Relaxed structures: P4/mmm TiAl(101) on I4/mmm RbAgO(101)

4 cells of TiAl(101) on 1 of RbAgO(101), with [12-1] along [1-1-1]; the film is strained by +2.5% and +1.0% in the plane and −0.6% along its normal. The learned potential PET-MAD placed the film on the substrate, for up to three pairs of terminations. DFT then relaxed up to 6 Å on each side of the interface, with the rest of the substrate held and the rest of the film rigid, and the same atoms of each slab alone.

The interface (16 Ag, 20 Al, 16 O, 16 Rb and 20 Ti atoms), relaxed in r2SCAN+rVV10:
88
Lattice="7.6112 0 0 1.0843 7.5335 0 0 0 44.8" pbc="T T F"
Rb 5.348 2.73 7.038
O 5.785 4.985 8.127
Rb 1.988 1.783 8.682
Ag 5.737 6.931 8.681
Ag 7.664 4.673 8.827
O 4.638 1.367 9.324
O 1.921 4.353 9.585
Ag 6.516 1.05 10.131
Ag 1.91 6.304 10.221
Rb 4.491 3.999 10.428
O 0.786 0.716 10.9
Rb 3.399 0.487 11.938
Rb 0.936 3.291 12.01
O 3.527 3.056 13.009
Rb 8.551 7.409 13.525
Ag 5.422 2.774 13.728
Ag 3.518 4.971 13.728
O 7.316 2.511 14.454
O 3.527 6.884 14.454
Ag 7.325 4.423 15.18
Ag 5.422 6.62 15.18
Rb 2.292 1.986 15.383
O 7.316 6.338 15.899
Rb 6.383 1.397 16.943
Rb 2.292 6.118 16.943
O 1.359 1.177 17.987
Rb 6.383 5.53 18.502
Ag 3.253 0.895 18.706
Ag 1.35 3.092 18.706
O 5.147 0.632 19.431
O 1.359 5.005 19.431
Ag 5.156 2.544 20.157
Ag 3.253 4.741 20.157
Rb 0.123 0.107 20.361
O 5.147 4.46 20.876
Rb 7.738 4.2 21.906
Rb 5.267 7.072 21.926
O 7.869 6.777 22.892
Rb 4.35 3.743 23.459
Ag 6.749 1.149 23.631
Ag 2.154 6.544 23.639
O 4.025 6.321 24.347
O 6.81 3.021 24.382
Rb 6.714 5.746 25.255
Rb 1.792 2.266 25.367
Ag 6.221 2.327 26.39
Ag 3.373 6.235 26.387
O 0.88 4.232 27.513
Al 2.04 7.431 28.433
Al 5.172 3.583 28.464
Ti 2.497 4.59 28.5
Al 7.435 5.494 28.542
Ti 5.825 0.732 28.648
Al 3.12 1.694 28.58
Ti 7.942 2.699 28.582
Ti 4.777 6.409 28.693
Al 7.486 1.056 30.842
Al 2.035 2.948 30.811
Ti 6.89 3.884 30.819
Al 4.188 4.8 30.838
Ti 1.497 5.788 30.805
Ti 2.586 0.108 30.878
Ti 4.764 1.981 30.876
Al 6.394 6.704 30.885
Al 4.25 0.379 33.13
Ti 1.531 1.321 33.13
Al 6.424 2.262 33.13
Ti 3.705 3.204 33.13
Al 0.987 4.146 33.13
Ti 5.879 5.088 33.13
Al 3.16 6.029 33.13
Ti 8.053 6.971 33.13
Ti 5.91 0.662 35.401
Al 3.193 1.604 35.422
Ti 0.472 2.545 35.401
Al 5.367 3.487 35.422
Ti 2.646 4.428 35.401
Al 7.541 5.371 35.422
Ti 4.82 6.312 35.401
Al 2.104 7.254 35.422
Ti 4.851 1.882 37.649
Ti 7.025 3.765 37.649
Ti 1.588 5.649 37.649
Ti 3.762 7.532 37.649
Al 7.586 0.924 37.767
Al 2.149 2.808 37.767
Al 4.323 4.691 37.767
Al 6.497 6.574 37.767

The strained slab of P4/mmm TiAl(101) alone (20 Al and 20 Ti atoms), relaxed in r2SCAN+rVV10:
40
Lattice="7.6112 0 0 1.0843 7.5335 0 0 0 22.4" pbc="T T F"
Al 3.054 1.76 6.565
Al 5.228 3.643 6.565
Al 7.401 5.527 6.565
Al 1.964 7.41 6.565
Ti 5.787 0.802 6.71
Ti 7.961 2.685 6.711
Ti 2.524 4.568 6.711
Ti 4.698 6.452 6.711
Ti 2.574 0.119 8.922
Al 7.47 1.057 8.906
Ti 4.748 2.002 8.922
Al 2.033 2.94 8.906
Ti 6.922 3.886 8.922
Al 4.207 4.824 8.906
Ti 1.484 5.769 8.922
Al 6.38 6.707 8.906
Al 4.245 0.387 11.196
Ti 1.527 1.329 11.196
Al 6.419 2.271 11.196
Ti 3.7 3.213 11.196
Al 0.982 4.154 11.196
Ti 5.874 5.096 11.196
Al 3.156 6.038 11.196
Ti 8.048 6.979 11.196
Ti 5.905 0.67 13.466
Al 3.188 1.612 13.488
Ti 0.468 2.554 13.466
Al 5.362 3.496 13.488
Ti 2.642 4.437 13.466
Al 7.536 5.379 13.488
Ti 4.815 6.32 13.466
Al 2.099 7.262 13.488
Ti 2.672 0.007 15.714
Ti 4.846 1.891 15.714
Ti 7.02 3.774 15.714
Ti 1.583 5.657 15.714
Al 7.581 0.933 15.833
Al 2.144 2.816 15.833
Al 4.318 4.7 15.833
Al 6.492 6.583 15.833
